Relaxed surfaces of Ti2BiO (I4/mmm)

Miller indices refer to the conventional cell with roughly a = 4.1 Å, c = 37.4 Å. A slab's termination, or an adsorbate's site, needn't be the most stable one. Unless it was free, the lattice is the bulk crystal's, which may come from another functional.

A (001) slab (4 Bi, 4 O and 8 Ti atoms, net moment 2.6 μB), relaxed in r2SCAN with the first 4 atoms held:
16
Lattice="4.1769 0 0 0 4.1769 0 0 0 30.0838" pbc="T T F"
Ti 2.088 0 13.622
Ti 0 2.088 13.622
O 2.088 2.088 13.604
Bi 0 0 15.625
Bi 0 0 7.325
Ti 2.088 0 9.335
Ti 0 2.088 9.335
O 2.088 2.088 9.377
Ti 0 0 11.514
O 2.088 0 11.47
O 0 2.088 11.47
Ti 2.088 2.088 11.505
Bi 0 0 18.869
Ti 2.088 0 20.839
Ti 0 2.088 20.839
Bi 2.088 2.088 22.786

A (103) slab (12 Bi, 12 O and 24 Ti atoms, net moment 7.4 μB), relaxed in r2SCAN with the first 20 atoms held:
48
Lattice="4.1769 0 0 -2.0884 19.604 0 0 0 26.9064" pbc="T T F"
Bi 2.088 10.344 11.308
O 0 16.937 11.328
Ti 2.088 16.954 11.333
Ti 2.088 4.796 11.641
Ti 0 12.242 11.948
O 0 14.264 12.63
Ti 2.088 14.264 12.63
Ti 0 16.286 13.312
Ti 0 4.129 13.62
O 0 11.592 13.933
Ti 2.088 11.575 13.927
Bi 2.088 18.185 13.953
Bi 2.088 5.984 14.245
Ti 0 13.597 14.609
O 2.088 13.597 14.609
Bi 0 1.606 14.973
Bi 2.088 9.009 15.266
O 0 15.602 15.286
Ti 2.088 15.619 15.291
Ti 2.088 3.461 15.599
Bi 2.088 12.916 6.817
Ti 0 13.706 8.224
O 0 15.654 8.508
Ti 2.088 15.571 8.705
Bi 2.088 18.935 8.916
Ti 0 17.388 9.43
Ti 0 5.372 9.883
Bi 2.088 7.202 9.977
O 0 12.88 10.003
Ti 2.088 12.892 9.997
Ti 0 14.944 10.575
O 2.088 14.929 10.681
Bi 0 2.779 11.033
Ti 0 10.943 15.919
O 0 12.963 16.499
Ti 2.088 12.907 16.654
Ti 0 14.924 17.258
Ti 0 2.358 17.735
Ti 2.088 10.409 17.715
Bi 2.088 16.883 17.936
O 0 10.356 17.995
Bi 2.088 4.454 18.263
Ti 0 12.327 18.383
O 2.088 12.2 18.765
Ti 2.088 14.272 18.992
O 0 14.132 19.261
Ti 2.088 1.967 19.541
Bi 0 0.121 19.592

A (101) slab (12 Bi, 12 O and 24 Ti atoms, net moment 6.7 μB), relaxed in r2SCAN with the first 16 atoms held:
48
Lattice="4.1769 0 0 -2.0884 18.6929 0 0 0 26.3529" pbc="T T F"
Ti 0 8.53 11.501
Bi 2.088 10.476 11.72
Bi 2.088 13.648 12.076
Ti 0 15.639 12.3
O 0 17.76 12.538
Ti 2.088 17.76 12.538
Ti 2.088 1.187 12.777
Bi 0 3.179 13.001
Bi 0 6.351 13.357
Ti 2.088 8.296 13.576
O 0 15.423 14.377
Ti 2.088 15.406 14.375
Ti 0 17.526 14.614
O 2.088 17.526 14.614
O 2.088 0.936 14.85
Ti 0 0.954 14.852
Bi 2.088 11.471 7.245
Bi 2.088 15.043 7.233
Ti 0 9.637 7.266
Bi 0 2.799 7.901
O 0 18.231 8.211
Ti 0 16.258 8.342
Ti 2.088 18.227 8.446
Ti 2.088 1.432 8.779
Bi 0 7.296 8.905
Ti 2.088 9.347 9.147
Ti 2.088 15.854 10.237
O 0 15.862 10.263
Ti 0 17.997 10.383
O 2.088 17.98 10.499
Ti 0 1.42 10.727
O 2.088 1.413 10.741
Ti 0 7.597 15.94
Bi 2.088 9.72 16.01
Bi 2.088 13.168 16.259
Ti 0 15.218 16.455
O 0 17.314 16.594
Ti 2.088 17.294 16.758
Ti 2.088 0.697 16.92
Bi 0 2.747 17.161
Ti 2.088 7.597 17.809
Bi 0 5.84 18.278
Ti 2.088 15.081 18.318
O 0 15.088 18.619
Ti 0 17.093 18.57
Ti 0 0.429 18.753
O 2.088 0.347 19.049
O 2.088 17.049 18.971

A (105) slab (12 Bi, 12 O and 24 Ti atoms, net moment 7.9 μB), relaxed in r2SCAN with the first 24 atoms held:
48
Lattice="4.1769 0 0 -2.0884 21.3097 0 0 0 28.5609" pbc="T T F"
Ti 0 7.169 11.973
Ti 2.088 20.196 12.108
O 0 11.897 12.235
Ti 2.088 11.913 12.244
O 0 9.029 13.019
Ti 2.088 9.029 13.019
Bi 2.088 17.465 12.969
Bi 2.088 0.593 13.068
Ti 2.088 6.146 13.793
O 0 6.161 13.802
Ti 0 19.172 13.929
Ti 0 10.889 14.064
Bi 2.088 3.375 14.632
Ti 0 8.006 14.839
O 2.088 8.006 14.839
Bi 2.088 12.636 15.046
Ti 0 5.122 15.614
Ti 2.088 18.149 15.749
O 0 9.851 15.876
Ti 2.088 9.866 15.885
Bi 2.088 15.419 16.61
O 0 6.982 16.66
Ti 2.088 6.982 16.66
Bi 0 19.856 16.709
Bi 2.088 8.729 7.079
Ti 0 9.278 8.594
O 0 11.153 9.208
Ti 2.088 11.031 9.418
Ti 2.088 8.104 10.205
O 0 8.152 10.196
Bi 2.088 14.297 10.221
Ti 0 12.684 10.448
Bi 2.088 5.343 10.98
Ti 0 10.089 11.108
O 2.088 10.03 11.23
Ti 2.088 4.299 17.315
O 0 4.181 17.558
Ti 0 8.809 17.684
Ti 0 17.089 17.777
Ti 0 6.029 18.359
O 2.088 5.858 18.668
Bi 2.088 10.596 18.707
Ti 2.088 7.833 19.28
O 0 7.67 19.522
Ti 2.088 15.627 19.465
Bi 0 17.568 20.539
Bi 2.088 13.067 20.851
Ti 0 14.865 21.179

A (105) slab (20 Bi, 20 O and 40 Ti atoms, net moment 13.2 μB), relaxed in r2SCAN with the first 24 atoms held:
80
Lattice="4.1769 0 0 -2.0884 21.3097 0 0 0 35.843" pbc="T T F"
Ti 0 5.122 15.614
Ti 2.088 18.149 15.749
O 0 9.851 15.876
Ti 2.088 9.866 15.885
Bi 2.088 15.419 16.61
O 0 6.982 16.66
Ti 2.088 6.982 16.66
Bi 0 19.856 16.709
O 0 4.114 17.443
Ti 2.088 4.099 17.434
Ti 0 17.125 17.57
Ti 0 8.843 17.705
Bi 2.088 1.329 18.273
Ti 0 5.959 18.48
O 2.088 5.959 18.48
Bi 2.088 10.589 18.687
Ti 0 3.075 19.255
Ti 2.088 16.102 19.39
O 0 7.804 19.517
Ti 2.088 7.819 19.526
O 0 4.936 20.301
Ti 2.088 4.936 20.301
Bi 2.088 13.372 20.251
Bi 0 17.809 20.35
Bi 2.088 8.641 7.134
Ti 0 9.24 8.633
O 0 11.121 9.232
Ti 2.088 10.994 9.464
Ti 2.088 8.042 10.228
O 0 8.122 10.241
Bi 2.088 14.243 10.233
Ti 0 12.638 10.494
Bi 2.088 5.263 10.975
Ti 0 10.067 11.131
O 2.088 9.95 11.264
Ti 0 7.086 11.988
Ti 2.088 20.496 12.187
O 0 11.862 12.29
Ti 2.088 11.856 12.291
Bi 2.088 1.042 12.518
Bi 2.088 17.79 12.914
O 0 8.987 12.986
Ti 2.088 9.002 13.085
Ti 2.088 6.115 13.74
O 0 6.183 13.826
Ti 0 19.723 13.857
Ti 0 10.835 14.072
Bi 2.088 3.368 14.62
O 2.088 7.951 14.844
Ti 0 8.013 14.875
Bi 2.088 12.631 15.037
Ti 2.088 2.034 21.069
O 0 2.186 21.141
Ti 0 15.091 21.304
Ti 0 6.806 21.365
Bi 0 20.613 21.967
O 2.088 3.873 22.131
Ti 0 4.091 22.137
Bi 2.088 8.581 22.304
Ti 0 1.07 22.912
Ti 2.088 13.691 23.081
Ti 2.088 5.787 23.187
O 0 5.885 23.223
O 0 2.964 23.815
Ti 2.088 2.916 24.024
Bi 0 15.315 24.124
Bi 2.088 11.168 24.378
Ti 2.088 0.304 24.63
O 0 0.209 24.864
Ti 0 4.768 24.96
Ti 0 12.81 25.448
Ti 0 2.08 25.628
O 2.088 1.859 25.985
Bi 2.088 6.589 26.014
Ti 2.088 3.848 26.582
O 0 3.668 26.836
Ti 2.088 11.383 27.203
Bi 0 13.319 28.213
Bi 2.088 8.804 28.524
Ti 0 10.611 28.905

A (100) slab (20 Bi, 20 O and 40 Ti atoms, net moment 10.2 μB), relaxed in r2SCAN:
80
Lattice="4.1769 0 0 0 37.1518 0 0 0 23.0538" pbc="T T F"
Bi 0 3.277 6.576
Bi 0 33.875 6.576
Bi 0 6.953 6.984
Bi 0 30.199 6.984
O 2.088 0 7.15
O 2.088 18.576 7.139
Ti 2.088 8.752 7.255
O 0 16.589 7.278
O 0 20.563 7.278
Ti 2.088 28.4 7.255
Ti 0 0 7.425
Ti 2.088 1.943 7.539
Ti 0 18.576 7.546
Ti 2.088 35.209 7.539
Ti 2.088 16.547 7.573
Ti 2.088 20.604 7.573
Ti 0 8.82 9.151
Bi 2.088 10.878 9.151
Bi 2.088 26.274 9.151
Ti 0 28.332 9.151
Ti 2.088 0 9.327
Bi 2.088 14.412 9.405
Ti 0 16.464 9.448
Ti 2.088 18.576 9.363
Ti 0 20.687 9.448
Bi 2.088 22.74 9.405
O 0 0 9.481
O 2.088 2.123 9.485
Ti 0 2.153 9.513
O 0 18.576 9.538
Ti 0 34.998 9.513
O 2.088 35.029 9.485
Ti 0 0 11.527
O 2.088 0 11.527
Ti 2.088 2.129 11.527
Bi 0 4.163 11.527
Bi 0 7.358 11.527
Ti 2.088 9.304 11.527
Ti 2.088 16.415 11.527
O 0 16.458 11.527
Ti 0 18.576 11.527
O 2.088 18.576 11.527
O 0 20.694 11.527
Ti 2.088 20.737 11.527
Ti 2.088 27.848 11.527
Bi 0 29.794 11.527
Bi 0 32.989 11.527
Ti 2.088 35.023 11.527
Ti 0 2.153 13.541
O 0 18.576 13.516
Ti 0 34.998 13.541
O 0 0 13.573
O 2.088 2.123 13.568
Bi 2.088 14.412 13.649
Ti 0 16.464 13.605
Ti 0 20.687 13.605
Bi 2.088 22.74 13.649
O 2.088 35.029 13.568
Ti 2.088 0 13.727
Ti 2.088 18.576 13.691
Ti 0 8.82 13.903
Bi 2.088 10.878 13.903
Bi 2.088 26.274 13.903
Ti 0 28.332 13.903
Ti 2.088 1.943 15.515
Ti 2.088 16.547 15.481
Ti 0 18.576 15.508
Ti 2.088 20.604 15.481
Ti 2.088 35.209 15.515
Ti 0 0 15.629
Ti 2.088 8.752 15.799
O 0 16.589 15.776
O 0 20.563 15.776
Ti 2.088 28.4 15.799
O 2.088 0 15.904
O 2.088 18.576 15.915
Bi 0 6.953 16.069
Bi 0 30.199 16.069
Bi 0 3.277 16.477
Bi 0 33.875 16.477
